Relaxed structures from a DFT study of gaseous ZnMe2(PMe3); name: dimethyl(trimethylphosphine)zinc

They can include metastable forms and fragments. An ion may have rearranged or come apart. Learned potentials proposed many of the starting structures.

The neutral form of ZnMe2(PMe3) (5 C, 15 H, 1 P and 1 Zn atoms, singlet), relaxed in ωB97X-D3(BJ):
22
pbc="F F F"
Zn 0.235 -1.648 0.803
C -1.27 -1.935 2.051
H -1.396 -1.07 2.728
H -1.159 -2.83 2.684
H -2.221 -2.04 1.498
C 1.974 -2.03 -0.07
H 1.83 -2.248 -1.144
H 2.508 -2.89 0.366
H 2.659 -1.164 -0.015
C 0.34 0.731 -2.082
P -0.241 0.606 -0.358
C -1.869 1.429 -0.411
C 0.799 1.845 0.488
H -0.294 0.108 -2.73
H 0.323 1.768 -2.45
H 1.367 0.339 -2.138
H -1.807 2.44 -0.843
H -2.273 1.495 0.61
H -2.566 0.823 -1.009
H 1.842 1.496 0.49
H 0.748 2.83 -0.001
H 0.471 1.945 1.534

The cation of ZnMe2(PMe3) (5 C, 15 H, 1 P and 1 Zn atoms, charge +1, doublet), relaxed in ωB97X-D3(BJ):
22
pbc="F F F"
Zn 0.639 -1.238 0.131
C -0.64 -1.531 2.109
H -0.465 -0.558 2.581
H -0.147 -2.404 2.546
H -1.602 -1.693 1.609
C 1.645 -2.899 0.111
H 2.269 -2.956 -0.794
H 0.959 -3.76 0.124
H 2.298 -2.958 0.996
C 0.337 1.297 -2.215
P -0.14 0.873 -0.525
C -1.942 1.004 -0.453
C 0.506 2.19 0.533
H -0.079 0.561 -2.918
H -0.041 2.297 -2.476
H 1.433 1.291 -2.307
H -2.26 2.008 -0.769
H -2.293 0.826 0.574
H -2.401 0.258 -1.119
H 1.604 2.204 0.487
H 0.121 3.165 0.199
H 0.198 2.023 1.576

The neutral form of ZnMe(PMe3) (4 C, 12 H, 1 P and 1 Zn atoms, doublet), relaxed in ωB97X-D3(BJ):
18
pbc="F F F"
Zn -0.021 -2.074 1.187
C 1.421 -2.709 -0.071
H 1.016 -2.825 -1.093
H 1.86 -3.675 0.226
H 2.245 -1.972 -0.127
C 0.874 1.326 0.839
P -0.481 0.248 0.271
C -0.403 0.425 -1.542
C -1.973 1.192 0.718
H 0.868 1.373 1.938
H 0.785 2.346 0.433
H 1.835 0.893 0.522
H -1.25 -0.108 -1.998
H -0.43 1.48 -1.858
H 0.525 -0.042 -1.905
H -2.862 0.674 0.328
H -2.06 1.231 1.814
H -1.947 2.217 0.318

The cation of ZnMe(PMe3) (4 C, 12 H, 1 P and 1 Zn atoms, charge +1, singlet), relaxed in ωB97X-D3(BJ):
18
pbc="F F F"
Zn 0.7 -1.563 0.013
C 1.485 -3.317 0.028
H 0.819 -4.031 0.537
H 2.451 -3.301 0.557
H 1.656 -3.67 -1.001
C 0.803 1.783 0.81
P -0.253 0.565 -0.005
C -0.542 1.16 -1.686
C -1.846 0.597 0.846
H 0.971 1.497 1.858
H 0.32 2.772 0.781
H 1.774 1.843 0.298
H -1.224 0.479 -2.215
H -0.992 2.164 -1.652
H 0.408 1.211 -2.237
H -2.549 -0.093 0.357
H -1.72 0.292 1.895
H -2.263 1.615 0.816

The anion of ZnMe(PMe3) (4 C, 12 H, 1 P and 1 Zn atoms, charge -1, singlet), relaxed in ωB97X-D3(BJ):
18
pbc="F F F"
Zn 1.905 -2.084 -0.6
C 2.009 -1.503 1.486
H 1.954 -0.408 1.657
H 1.208 -1.979 2.09
H 2.981 -1.854 1.891
C -1.451 0.382 -1.961
P -1.381 1.267 -0.35
C 0.405 1.702 -0.317
C -1.373 -0.171 0.794
H -0.673 -0.396 -2.035
H -1.317 1.103 -2.783
H -2.441 -0.086 -2.081
H 1.042 0.83 -0.53
H 0.605 2.488 -1.062
H 0.668 2.097 0.676
H -2.362 -0.656 0.778
H -1.179 0.177 1.82
H -0.6 -0.908 0.527
